Relaxed crystal structures

Ni12B3P (Pm), relaxed in PBEsol:
{"group": "Pm", "cell": {"a": 5.298, "b": 6.574, "c": 4.367, "beta": 89.19}, "sites": [["P", "1a", 0.89, 0, 0.427], ["B", "1b", 0.6221, 0.5, 0.923], ["B", "1b", 0.1297, 0.5, 0.5402], ["B", "1a", 0.3867, 0, 0.051], ["Ni", "1a", 0.0374, 0, 0.888], ["Ni", "1b", 0.4864, 0.5, 0.3633], ["Ni", "1b", 0.9744, 0.5, 0.1155], ["Ni", "1a", 0.5145, 0, 0.6234], ["Ni", "2c", 0.2025, 0.1989, 0.3327], ["Ni", "2c", 0.3233, 0.3158, 0.8311], ["Ni", "2c", 0.8336, 0.3149, 0.6394], ["Ni", "2c", 0.6683, 0.1939, 0.1315]]}
